Relaxed structures from a DFT study of the reaction InCH3(g) → InCH3* (adsorption of a growth species) on clean Si(001)-2×1, with its top layer of As

They can include metastable forms and reference structures, such as a clean host or a free molecule. Learned potentials proposed many of the starting structures, and made any amorphous part.

A slab (As16CH35InSi96), relaxed in r2SCAN+rVV10 with the first 64 atoms held:
149
Lattice="15.3748 0 0 0 15.3748 0 0 0 27.5" pbc="T T F"
H 1.922 0.789 6
H 5.766 0.789 6
H 9.609 0.789 6
H 13.453 0.789 6
H 1.922 3.055 6
H 5.766 3.055 6
H 9.609 3.055 6
H 13.453 3.055 6
H 1.922 4.633 6
H 5.766 4.633 6
H 9.609 4.633 6
H 13.453 4.633 6
H 1.922 6.899 6
H 5.766 6.899 6
H 9.609 6.899 6
H 13.453 6.899 6
H 1.922 8.476 6
H 5.766 8.476 6
H 9.609 8.476 6
H 13.453 8.476 6
H 1.922 10.742 6
H 5.766 10.742 6
H 9.609 10.742 6
H 13.453 10.742 6
H 1.922 12.32 6
H 5.766 12.32 6
H 9.609 12.32 6
H 13.453 12.32 6
H 1.922 14.586 6
H 5.766 14.586 6
H 9.609 14.586 6
H 13.453 14.586 6
Si 1.922 1.922 6.968
Si 5.766 1.922 6.968
Si 9.609 1.922 6.968
Si 13.453 1.922 6.968
Si 1.922 5.766 6.968
Si 5.766 5.766 6.968
Si 9.609 5.766 6.968
Si 13.453 5.766 6.968
Si 1.922 9.609 6.968
Si 5.766 9.609 6.968
Si 9.609 9.609 6.968
Si 13.453 9.609 6.968
Si 1.922 13.453 6.968
Si 5.766 13.453 6.968
Si 9.609 13.453 6.968
Si 13.453 13.453 6.968
Si 0 1.922 8.327
Si 3.844 1.922 8.327
Si 7.687 1.922 8.327
Si 11.531 1.922 8.327
Si 0 5.766 8.327
Si 3.844 5.766 8.327
Si 7.687 5.766 8.327
Si 11.531 5.766 8.327
Si 0 9.609 8.327
Si 3.844 9.609 8.327
Si 7.687 9.609 8.327
Si 11.531 9.609 8.327
Si 0 13.453 8.327
Si 3.844 13.453 8.327
Si 7.687 13.453 8.327
Si 11.531 13.453 8.327
Si 3.881 0.001 9.683
Si 7.651 0.001 9.683
Si 11.568 0 9.684
Si 15.339 0 9.684
Si 3.888 3.844 9.685
Si 7.643 3.844 9.685
Si 11.573 3.844 9.685
Si 15.332 3.844 9.685
Si 3.882 7.687 9.683
Si 7.649 7.687 9.683
Si 11.565 7.686 9.681
Si 15.34 7.686 9.681
Si 3.888 11.531 9.685
Si 7.643 11.531 9.686
Si 11.571 11.531 9.685
Si 15.334 11.531 9.685
Si 1.922 3.844 10.936
Si 9.609 3.844 10.936
Si 1.922 7.701 10.948
Si 9.609 7.701 10.948
Si 1.923 11.535 10.94
Si 9.608 11.535 10.941
Si 1.922 15.361 10.949
Si 9.61 15.361 10.95
Si 5.766 0.007 11.133
Si 13.453 0.006 11.136
Si 5.765 7.683 11.136
Si 13.453 7.672 11.126
Si 13.453 11.531 11.148
Si 5.766 3.845 11.155
Si 13.453 3.841 11.152
Si 5.765 11.532 11.154
Si 1.923 1.919 12.231
Si 9.608 1.919 12.231
Si 1.923 5.769 12.231
Si 9.608 5.77 12.232
Si 1.94 9.625 12.254
Si 9.591 9.626 12.255
Si 1.931 13.44 12.263
Si 9.599 13.44 12.264
Si 5.766 9.59 12.55
Si 13.453 9.585 12.532
Si 5.766 13.475 12.546
Si 13.453 13.467 12.548
Si 5.766 1.919 12.564
Si 13.453 1.918 12.567
Si 5.766 5.771 12.566
Si 13.453 5.766 12.564
Si 0.171 1.921 13.745
Si 3.675 1.916 13.746
Si 7.857 1.917 13.746
Si 11.36 1.921 13.745
Si 0.17 5.764 13.743
Si 3.674 5.773 13.747
Si 7.857 5.774 13.748
Si 11.361 5.764 13.743
Si 0.147 9.594 13.734
Si 11.384 9.595 13.735
Si 0.144 13.468 13.747
Si 11.387 13.468 13.747
Si 3.705 9.637 13.764
Si 7.826 9.639 13.766
Si 3.706 13.431 13.761
Si 7.824 13.431 13.761
As 0.647 0.002 15.177
As 10.885 0.002 15.177
As 0.645 3.844 15.173
As 3.202 3.845 15.17
As 8.329 3.845 15.17
As 10.886 3.844 15.172
As 0.643 7.688 15.172
As 3.204 7.699 15.174
As 8.328 7.699 15.174
As 10.889 7.688 15.173
As 0.561 11.532 15.159
As 3.373 11.537 15.2
As 8.155 11.537 15.202
As 10.974 11.532 15.161
As 3.207 15.368 15.173
As 8.325 15.368 15.173
In 13.452 10.937 16.24
H 13.54 8.612 17.652
C 13.457 9.646 17.989
H 12.53 9.767 18.547
H 14.311 9.882 18.624

A slab (As16CH35InSi96), relaxed in r2SCAN+rVV10 with the first 64 atoms held:
149
Lattice="15.3748 0 0 0 15.3748 0 0 0 27.5" pbc="T T F"
H 1.922 0.789 6
H 5.766 0.789 6
H 9.609 0.789 6
H 13.453 0.789 6
H 1.922 3.055 6
H 5.766 3.055 6
H 9.609 3.055 6
H 13.453 3.055 6
H 1.922 4.633 6
H 5.766 4.633 6
H 9.609 4.633 6
H 13.453 4.633 6
H 1.922 6.899 6
H 5.766 6.899 6
H 9.609 6.899 6
H 13.453 6.899 6
H 1.922 8.476 6
H 5.766 8.476 6
H 9.609 8.476 6
H 13.453 8.476 6
H 1.922 10.742 6
H 5.766 10.742 6
H 9.609 10.742 6
H 13.453 10.742 6
H 1.922 12.32 6
H 5.766 12.32 6
H 9.609 12.32 6
H 13.453 12.32 6
H 1.922 14.586 6
H 5.766 14.586 6
H 9.609 14.586 6
H 13.453 14.586 6
Si 1.922 1.922 6.968
Si 5.766 1.922 6.968
Si 9.609 1.922 6.968
Si 13.453 1.922 6.968
Si 1.922 5.766 6.968
Si 5.766 5.766 6.968
Si 9.609 5.766 6.968
Si 13.453 5.766 6.968
Si 1.922 9.609 6.968
Si 5.766 9.609 6.968
Si 9.609 9.609 6.968
Si 13.453 9.609 6.968
Si 1.922 13.453 6.968
Si 5.766 13.453 6.968
Si 9.609 13.453 6.968
Si 13.453 13.453 6.968
Si 0 1.922 8.327
Si 3.844 1.922 8.327
Si 7.687 1.922 8.327
Si 11.531 1.922 8.327
Si 0 5.766 8.327
Si 3.844 5.766 8.327
Si 7.687 5.766 8.327
Si 11.531 5.766 8.327
Si 0 9.609 8.327
Si 3.844 9.609 8.327
Si 7.687 9.609 8.327
Si 11.531 9.609 8.327
Si 0 13.453 8.327
Si 3.844 13.453 8.327
Si 7.687 13.453 8.327
Si 11.531 13.453 8.327
Si 3.88 0 9.684
Si 7.651 -0.001 9.684
Si 11.568 -0.001 9.682
Si 15.338 -0.001 9.683
Si 3.884 3.844 9.685
Si 7.647 3.844 9.685
Si 11.575 3.843 9.685
Si 15.331 3.843 9.686
Si 3.878 7.689 9.681
Si 7.653 7.689 9.681
Si 11.57 7.688 9.683
Si 15.337 7.688 9.683
Si 3.886 11.531 9.685
Si 7.645 11.531 9.685
Si 11.575 11.531 9.685
Si 15.331 11.531 9.685
Si 9.609 0.013 10.949
Si 1.92 3.84 10.941
Si 9.611 3.84 10.94
Si 1.922 7.673 10.948
Si 9.61 7.674 10.948
Si 1.921 11.531 10.936
Si 9.61 11.53 10.936
Si 1.922 0.015 10.95
Si 5.765 3.844 11.147
Si 5.766 7.702 11.126
Si 13.453 7.692 11.136
Si 5.765 15.369 11.135
Si 13.452 15.367 11.133
Si 13.453 3.842 11.154
Si 5.765 11.533 11.153
Si 13.453 11.53 11.155
Si 1.92 9.605 12.231
Si 9.611 9.605 12.232
Si 1.92 13.456 12.232
Si 9.611 13.455 12.231
Si 1.912 1.936 12.265
Si 9.62 1.934 12.262
Si 1.904 5.749 12.256
Si 9.627 5.749 12.254
Si 5.766 1.907 12.547
Si 13.453 1.9 12.547
Si 5.765 5.79 12.532
Si 13.453 5.784 12.549
Si 5.765 9.609 12.564
Si 13.453 9.604 12.565
Si 5.765 13.456 12.567
Si 13.453 13.456 12.564
Si 3.701 1.908 13.748
Si 7.832 1.906 13.745
Si 3.697 5.78 13.735
Si 7.834 5.78 13.734
Si 0.169 9.601 13.748
Si 3.674 9.611 13.743
Si 7.857 9.61 13.744
Si 11.361 9.601 13.748
Si 0.169 13.459 13.747
Si 3.673 13.454 13.745
Si 7.858 13.453 13.745
Si 11.362 13.457 13.746
Si 0.137 1.945 13.763
Si 11.394 1.943 13.76
Si 0.138 5.736 13.765
Si 11.391 5.737 13.764
As 0.637 0.008 15.173
As 3.197 -0.001 15.177
As 10.894 0.007 15.173
As 0.467 3.838 15.203
As 3.29 3.845 15.162
As 8.249 3.842 15.157
As 11.059 3.837 15.2
As 0.639 7.676 15.174
As 3.199 7.688 15.171
As 8.33 7.686 15.172
As 10.891 7.675 15.174
As 0.642 11.53 15.17
As 3.199 11.531 15.173
As 8.332 11.53 15.173
As 10.889 11.529 15.17
As 8.334 15.373 15.177
In 5.769 4.421 16.252
H 5.026 6.414 17.968
C 5.777 5.629 18.059
H 6.76 6.073 18.203
H 5.532 4.998 18.914

A slab (As16CH35InSi96), relaxed in r2SCAN+rVV10 with the first 64 atoms held:
149
Lattice="15.3748 0 0 0 15.3748 0 0 0 27.5" pbc="T T F"
H 1.922 0.789 6
H 5.766 0.789 6
H 9.609 0.789 6
H 13.453 0.789 6
H 1.922 3.055 6
H 5.766 3.055 6
H 9.609 3.055 6
H 13.453 3.055 6
H 1.922 4.633 6
H 5.766 4.633 6
H 9.609 4.633 6
H 13.453 4.633 6
H 1.922 6.899 6
H 5.766 6.899 6
H 9.609 6.899 6
H 13.453 6.899 6
H 1.922 8.476 6
H 5.766 8.476 6
H 9.609 8.476 6
H 13.453 8.476 6
H 1.922 10.742 6
H 5.766 10.742 6
H 9.609 10.742 6
H 13.453 10.742 6
H 1.922 12.32 6
H 5.766 12.32 6
H 9.609 12.32 6
H 13.453 12.32 6
H 1.922 14.586 6
H 5.766 14.586 6
H 9.609 14.586 6
H 13.453 14.586 6
Si 1.922 1.922 6.968
Si 5.766 1.922 6.968
Si 9.609 1.922 6.968
Si 13.453 1.922 6.968
Si 1.922 5.766 6.968
Si 5.766 5.766 6.968
Si 9.609 5.766 6.968
Si 13.453 5.766 6.968
Si 1.922 9.609 6.968
Si 5.766 9.609 6.968
Si 9.609 9.609 6.968
Si 13.453 9.609 6.968
Si 1.922 13.453 6.968
Si 5.766 13.453 6.968
Si 9.609 13.453 6.968
Si 13.453 13.453 6.968
Si 0 1.922 8.327
Si 3.844 1.922 8.327
Si 7.687 1.922 8.327
Si 11.531 1.922 8.327
Si 0 5.766 8.327
Si 3.844 5.766 8.327
Si 7.687 5.766 8.327
Si 11.531 5.766 8.327
Si 0 9.609 8.327
Si 3.844 9.609 8.327
Si 7.687 9.609 8.327
Si 11.531 9.609 8.327
Si 0 13.453 8.327
Si 3.844 13.453 8.327
Si 7.687 13.453 8.327
Si 11.531 13.453 8.327
Si 3.888 -0.001 9.685
Si 7.643 0 9.685
Si 11.573 0 9.684
Si 15.333 0 9.684
Si 3.881 3.843 9.683
Si 7.65 3.843 9.683
Si 11.567 3.843 9.684
Si 15.338 3.843 9.684
Si 3.888 7.687 9.686
Si 7.643 7.687 9.686
Si 11.571 7.687 9.685
Si 15.335 7.687 9.685
Si 3.883 11.531 9.683
Si 7.649 11.531 9.683
Si 11.566 11.532 9.68
Si 15.341 11.532 9.68
Si 1.922 -0.001 10.936
Si 9.609 0 10.936
Si 1.922 3.856 10.949
Si 9.609 3.857 10.949
Si 1.924 7.684 10.94
Si 9.608 7.684 10.94
Si 1.923 11.518 10.947
Si 9.609 11.518 10.948
Si 5.765 3.836 11.134
Si 13.453 3.838 11.136
Si 13.453 7.686 11.146
Si 5.766 11.535 11.138
Si 13.453 11.546 11.125
Si 13.453 0.003 11.151
Si 5.766 7.687 11.155
Si 5.766 15.373 11.156
Si 1.923 1.924 12.231
Si 9.608 1.925 12.231
Si 1.923 13.449 12.232
Si 9.608 13.449 12.232
Si 1.932 5.778 12.261
Si 9.6 5.779 12.263
Si 1.939 9.593 12.254
Si 9.592 9.593 12.255
Si 5.766 5.744 12.548
Si 13.453 5.752 12.548
Si 13.453 9.632 12.53
Si 5.766 1.924 12.565
Si 13.453 1.925 12.566
Si 5.765 9.628 12.553
Si 5.765 13.447 12.568
Si 13.453 13.453 12.561
Si 0.171 1.922 13.745
Si 3.674 1.926 13.746
Si 7.857 1.927 13.746
Si 11.36 1.922 13.745
Si 0.145 5.75 13.746
Si 11.387 5.751 13.747
Si 0.146 9.623 13.732
Si 11.386 9.623 13.733
Si 3.672 13.444 13.749
Si 7.859 13.445 13.749
Si 0.168 13.455 13.742
Si 11.363 13.456 13.742
Si 3.706 5.786 13.76
Si 7.826 5.787 13.761
Si 3.701 9.581 13.766
Si 7.828 9.581 13.766
As 0.644 -0.001 15.173
As 3.201 -0.001 15.171
As 8.33 0 15.171
As 10.887 0 15.173
As 0.647 3.842 15.177
As 3.206 3.85 15.173
As 10.884 3.842 15.177
As 8.325 3.851 15.173
As 0.564 7.687 15.157
As 3.364 7.68 15.201
As 8.165 7.681 15.201
As 10.97 7.688 15.158
As 0.634 11.53 15.17
As 3.198 11.519 15.177
As 8.334 11.52 15.176
As 10.896 11.531 15.17
In 13.454 8.262 16.262
C 13.459 9.44 18.09
H 12.619 10.135 18.076
H 14.395 9.991 18.169
H 13.358 8.773 18.948

A slab (As16CH35InSi96), relaxed in r2SCAN+rVV10 with the first 64 atoms held:
149
Lattice="15.3748 0 0 0 15.3748 0 0 0 27.5" pbc="T T F"
H 1.922 0.789 6
H 5.766 0.789 6
H 9.609 0.789 6
H 13.453 0.789 6
H 1.922 3.055 6
H 5.766 3.055 6
H 9.609 3.055 6
H 13.453 3.055 6
H 1.922 4.633 6
H 5.766 4.633 6
H 9.609 4.633 6
H 13.453 4.633 6
H 1.922 6.899 6
H 5.766 6.899 6
H 9.609 6.899 6
H 13.453 6.899 6
H 1.922 8.476 6
H 5.766 8.476 6
H 9.609 8.476 6
H 13.453 8.476 6
H 1.922 10.742 6
H 5.766 10.742 6
H 9.609 10.742 6
H 13.453 10.742 6
H 1.922 12.32 6
H 5.766 12.32 6
H 9.609 12.32 6
H 13.453 12.32 6
H 1.922 14.586 6
H 5.766 14.586 6
H 9.609 14.586 6
H 13.453 14.586 6
Si 1.922 1.922 6.968
Si 5.766 1.922 6.968
Si 9.609 1.922 6.968
Si 13.453 1.922 6.968
Si 1.922 5.766 6.968
Si 5.766 5.766 6.968
Si 9.609 5.766 6.968
Si 13.453 5.766 6.968
Si 1.922 9.609 6.968
Si 5.766 9.609 6.968
Si 9.609 9.609 6.968
Si 13.453 9.609 6.968
Si 1.922 13.453 6.968
Si 5.766 13.453 6.968
Si 9.609 13.453 6.968
Si 13.453 13.453 6.968
Si 0 1.922 8.327
Si 3.844 1.922 8.327
Si 7.687 1.922 8.327
Si 11.531 1.922 8.327
Si 0 5.766 8.327
Si 3.844 5.766 8.327
Si 7.687 5.766 8.327
Si 11.531 5.766 8.327
Si 0 9.609 8.327
Si 3.844 9.609 8.327
Si 7.687 9.609 8.327
Si 11.531 9.609 8.327
Si 0 13.453 8.327
Si 3.844 13.453 8.327
Si 7.687 13.453 8.327
Si 11.531 13.453 8.327
Si 3.886 0 9.684
Si 7.645 0 9.685
Si 11.575 0 9.685
Si 15.331 0 9.685
Si 3.88 3.843 9.684
Si 7.651 3.843 9.684
Si 11.568 3.843 9.683
Si 15.337 3.843 9.683
Si 3.884 7.687 9.685
Si 7.648 7.687 9.685
Si 11.576 7.687 9.686
Si 15.33 7.687 9.685
Si 3.878 11.532 9.68
Si 7.653 11.532 9.681
Si 11.57 11.531 9.683
Si 15.336 11.531 9.683
Si 1.921 -0.001 10.936
Si 9.61 -0.001 10.936
Si 1.921 3.857 10.949
Si 9.609 3.857 10.95
Si 1.92 7.684 10.94
Si 9.611 7.684 10.94
Si 1.922 11.518 10.948
Si 9.61 11.517 10.948
Si 5.765 3.837 11.134
Si 13.452 3.837 11.134
Si 5.766 7.686 11.146
Si 5.766 11.545 11.124
Si 13.454 11.536 11.137
Si 5.766 0.003 11.151
Si 13.453 7.687 11.156
Si 13.453 15.373 11.156
Si 1.921 1.925 12.231
Si 9.611 1.925 12.231
Si 1.921 13.449 12.232
Si 9.61 13.449 12.232
Si 1.912 5.779 12.262
Si 9.619 5.779 12.263
Si 1.904 9.593 12.255
Si 9.627 9.592 12.256
Si 13.453 5.744 12.548
Si 5.766 5.75 12.546
Si 5.766 9.632 12.53
Si 5.766 1.925 12.566
Si 13.453 1.925 12.565
Si 13.453 9.628 12.553
Si 13.453 13.447 12.568
Si 5.766 13.453 12.561
Si 0.17 1.927 13.746
Si 3.673 1.922 13.744
Si 7.858 1.922 13.745
Si 11.361 1.927 13.746
Si 3.7 5.75 13.744
Si 7.831 5.751 13.746
Si 3.7 9.623 13.732
Si 7.832 9.622 13.733
Si 0.172 13.445 13.749
Si 11.36 13.444 13.749
Si 3.676 13.456 13.742
Si 7.855 13.455 13.742
Si 0.138 5.788 13.762
Si 11.394 5.788 13.762
Si 0.141 9.581 13.767
Si 11.391 9.58 13.767
As 0.644 0 15.17
As 3.201 0 15.173
As 8.331 0 15.173
As 10.887 -0.001 15.171
As 3.199 3.842 15.176
As 8.333 3.842 15.176
As 0.639 3.851 15.173
As 10.893 3.851 15.173
As 0.477 7.681 15.203
As 3.287 7.687 15.155
As 8.242 7.687 15.16
As 11.059 7.681 15.203
As 0.648 11.52 15.176
As 3.211 11.531 15.17
As 8.322 11.53 15.171
As 10.885 11.519 15.176
In 5.764 8.206 16.289
C 5.749 9.266 18.185
H 4.874 9.913 18.233
H 6.656 9.861 18.282
H 5.705 8.542 19.001

A slab (As16CH35InSi96), relaxed in r2SCAN+rVV10 with the first 64 atoms held:
149
Lattice="15.3748 0 0 0 15.3748 0 0 0 27.5" pbc="T T F"
H 1.922 0.789 6
H 5.766 0.789 6
H 9.609 0.789 6
H 13.453 0.789 6
H 1.922 3.055 6
H 5.766 3.055 6
H 9.609 3.055 6
H 13.453 3.055 6
H 1.922 4.633 6
H 5.766 4.633 6
H 9.609 4.633 6
H 13.453 4.633 6
H 1.922 6.899 6
H 5.766 6.899 6
H 9.609 6.899 6
H 13.453 6.899 6
H 1.922 8.476 6
H 5.766 8.476 6
H 9.609 8.476 6
H 13.453 8.476 6
H 1.922 10.742 6
H 5.766 10.742 6
H 9.609 10.742 6
H 13.453 10.742 6
H 1.922 12.32 6
H 5.766 12.32 6
H 9.609 12.32 6
H 13.453 12.32 6
H 1.922 14.586 6
H 5.766 14.586 6
H 9.609 14.586 6
H 13.453 14.586 6
Si 1.922 1.922 6.968
Si 5.766 1.922 6.968
Si 9.609 1.922 6.968
Si 13.453 1.922 6.968
Si 1.922 5.766 6.968
Si 5.766 5.766 6.968
Si 9.609 5.766 6.968
Si 13.453 5.766 6.968
Si 1.922 9.609 6.968
Si 5.766 9.609 6.968
Si 9.609 9.609 6.968
Si 13.453 9.609 6.968
Si 1.922 13.453 6.968
Si 5.766 13.453 6.968
Si 9.609 13.453 6.968
Si 13.453 13.453 6.968
Si 0 1.922 8.327
Si 3.844 1.922 8.327
Si 7.687 1.922 8.327
Si 11.531 1.922 8.327
Si 0 5.766 8.327
Si 3.844 5.766 8.327
Si 7.687 5.766 8.327
Si 11.531 5.766 8.327
Si 0 9.609 8.327
Si 3.844 9.609 8.327
Si 7.687 9.609 8.327
Si 11.531 9.609 8.327
Si 0 13.453 8.327
Si 3.844 13.453 8.327
Si 7.687 13.453 8.327
Si 11.531 13.453 8.327
Si 3.885 0.001 9.681
Si 7.643 0 9.683
Si 11.576 0.001 9.681
Si 15.332 0.001 9.682
Si 3.885 3.843 9.682
Si 7.643 3.843 9.683
Si 11.576 3.843 9.681
Si 15.332 3.843 9.682
Si 3.888 7.688 9.686
Si 7.644 7.688 9.686
Si 11.574 7.688 9.685
Si 15.333 7.688 9.685
Si 3.888 11.53 9.686
Si 7.645 11.53 9.686
Si 11.574 11.531 9.685
Si 15.333 11.53 9.685
Si 1.921 0 10.933
Si 9.61 0.001 10.927
Si 1.921 3.844 10.933
Si 9.61 3.842 10.927
Si 1.923 7.689 10.936
Si 9.609 7.687 10.938
Si 1.923 11.529 10.936
Si 9.609 11.531 10.938
Si 5.761 0.002 11.148
Si 13.454 0.001 11.148
Si 5.762 3.842 11.148
Si 13.454 3.842 11.148
Si 5.767 7.689 11.157
Si 13.453 7.687 11.152
Si 5.767 11.529 11.157
Si 13.453 11.531 11.152
Si 1.921 1.922 12.229
Si 9.61 1.922 12.225
Si 1.921 5.765 12.23
Si 9.611 5.76 12.228
Si 1.927 9.609 12.236
Si 9.619 9.61 12.239
Si 1.921 13.453 12.23
Si 9.612 13.458 12.228
Si 5.763 1.922 12.567
Si 13.454 1.922 12.566
Si 5.757 5.761 12.565
Si 13.453 5.761 12.563
Si 5.763 9.609 12.582
Si 13.453 9.609 12.569
Si 5.757 13.458 12.564
Si 13.452 13.457 12.563
Si 0.17 1.922 13.743
Si 3.671 1.921 13.745
Si 7.859 1.922 13.739
Si 11.36 1.922 13.741
Si 7.85 5.737 13.731
Si 0.168 5.765 13.742
Si 3.668 5.767 13.748
Si 11.365 5.763 13.742
Si 0.17 9.609 13.743
Si 0.167 13.454 13.741
Si 3.668 13.451 13.749
Si 7.851 13.482 13.73
Si 11.365 13.454 13.743
Si 3.67 9.609 13.763
Si 7.866 9.61 13.753
Si 11.368 9.609 13.761
As 0.64 0 15.17
As 3.197 0.001 15.172
As 8.332 0.007 15.17
As 10.89 0.002 15.169
As 0.64 3.844 15.171
As 3.197 3.843 15.172
As 8.332 3.836 15.171
As 10.89 3.842 15.169
As 0.633 7.685 15.17
As 3.191 7.682 15.186
As 8.368 7.675 15.159
As 10.905 7.679 15.188
As 0.632 11.534 15.169
As 3.189 11.535 15.186
As 8.366 11.545 15.159
As 10.903 11.538 15.189
H 5.57 9.655 16.341
C 5.9 9.588 17.382
In 8.143 9.607 17.489
H 5.503 8.662 17.804
H 5.477 10.435 17.927

A slab (As16CH35InSi96), relaxed in r2SCAN+rVV10 with the first 64 atoms held:
149
Lattice="15.3748 0 0 0 15.3748 0 0 0 27.5" pbc="T T F"
H 1.922 0.789 6
H 5.766 0.789 6
H 9.609 0.789 6
H 13.453 0.789 6
H 1.922 3.055 6
H 5.766 3.055 6
H 9.609 3.055 6
H 13.453 3.055 6
H 1.922 4.633 6
H 5.766 4.633 6
H 9.609 4.633 6
H 13.453 4.633 6
H 1.922 6.899 6
H 5.766 6.899 6
H 9.609 6.899 6
H 13.453 6.899 6
H 1.922 8.476 6
H 5.766 8.476 6
H 9.609 8.476 6
H 13.453 8.476 6
H 1.922 10.742 6
H 5.766 10.742 6
H 9.609 10.742 6
H 13.453 10.742 6
H 1.922 12.32 6
H 5.766 12.32 6
H 9.609 12.32 6
H 13.453 12.32 6
H 1.922 14.586 6
H 5.766 14.586 6
H 9.609 14.586 6
H 13.453 14.586 6
Si 1.922 1.922 6.968
Si 5.766 1.922 6.968
Si 9.609 1.922 6.968
Si 13.453 1.922 6.968
Si 1.922 5.766 6.968
Si 5.766 5.766 6.968
Si 9.609 5.766 6.968
Si 13.453 5.766 6.968
Si 1.922 9.609 6.968
Si 5.766 9.609 6.968
Si 9.609 9.609 6.968
Si 13.453 9.609 6.968
Si 1.922 13.453 6.968
Si 5.766 13.453 6.968
Si 9.609 13.453 6.968
Si 13.453 13.453 6.968
Si 0 1.922 8.327
Si 3.844 1.922 8.327
Si 7.687 1.922 8.327
Si 11.531 1.922 8.327
Si 0 5.766 8.327
Si 3.844 5.766 8.327
Si 7.687 5.766 8.327
Si 11.531 5.766 8.327
Si 0 9.609 8.327
Si 3.844 9.609 8.327
Si 7.687 9.609 8.327
Si 11.531 9.609 8.327
Si 0 13.453 8.327
Si 3.844 13.453 8.327
Si 7.687 13.453 8.327
Si 11.531 13.453 8.327
Si 3.885 0.001 9.682
Si 7.643 0 9.681
Si 11.576 0 9.681
Si 15.333 0.001 9.682
Si 3.884 3.842 9.681
Si 7.642 3.843 9.681
Si 11.577 3.843 9.68
Si 15.334 3.842 9.681
Si 3.888 7.688 9.686
Si 7.647 7.688 9.689
Si 11.57 7.688 9.688
Si 15.33 7.688 9.685
Si 3.888 11.531 9.684
Si 7.646 11.531 9.686
Si 11.573 11.531 9.686
Si 15.332 11.531 9.684
Si 1.922 0 10.932
Si 1.922 3.843 10.933
Si 9.61 3.841 10.923
Si 1.922 7.688 10.934
Si 1.922 11.532 10.933
Si 9.609 11.537 10.94
Si 9.609 15.371 10.925
Si 9.608 7.692 10.951
Si 5.762 -0.001 11.148
Si 13.455 -0.001 11.147
Si 5.762 3.839 11.146
Si 13.457 3.838 11.146
Si 5.769 7.689 11.156
Si 13.45 7.689 11.154
Si 5.767 11.534 11.153
Si 13.453 11.535 11.151
Si 1.922 1.921 12.23
Si 9.609 1.919 12.221
Si 1.922 5.765 12.229
Si 9.608 5.755 12.231
Si 1.922 9.61 12.23
Si 9.608 9.62 12.249
Si 1.922 13.453 12.23
Si 9.609 13.46 12.236
Si 5.766 1.919 12.565
Si 13.454 1.919 12.565
Si 5.76 5.757 12.561
Si 13.459 5.758 12.559
Si 5.769 9.613 12.574
Si 13.453 9.614 12.569
Si 5.772 13.458 12.566
Si 13.448 13.458 12.565
Si 0.17 1.92 13.744
Si 3.675 1.921 13.744
Si 7.86 1.91 13.74
Si 11.359 1.91 13.739
Si 7.847 5.721 13.738
Si 11.373 5.72 13.736
Si 0.17 5.763 13.744
Si 3.672 5.762 13.745
Si 0.17 9.611 13.744
Si 3.673 9.611 13.746
Si 11.364 13.448 13.749
Si 0.167 13.455 13.74
Si 3.677 13.453 13.741
Si 7.858 9.636 13.774
Si 11.367 9.638 13.763
Si 7.856 13.447 13.752
As 8.345 7.685 15.147
As 10.886 7.687 15.136
As 0.645 -0.001 15.17
As 0.642 3.842 15.173
As 3.198 3.842 15.171
As 8.331 3.822 15.176
As 10.886 3.822 15.175
As 0.642 7.688 15.168
As 3.197 7.687 15.171
As 0.642 11.534 15.171
As 3.198 11.533 15.17
As 8.346 11.527 15.234
As 10.882 11.525 15.225
As 3.2 15.373 15.171
As 8.334 15.373 15.168
As 10.888 15.372 15.169
In 9.645 9.152 17.393
H 9.513 6.857 18.953
C 9.784 7.884 19.198
H 10.81 7.908 19.57
H 9.114 8.263 19.97
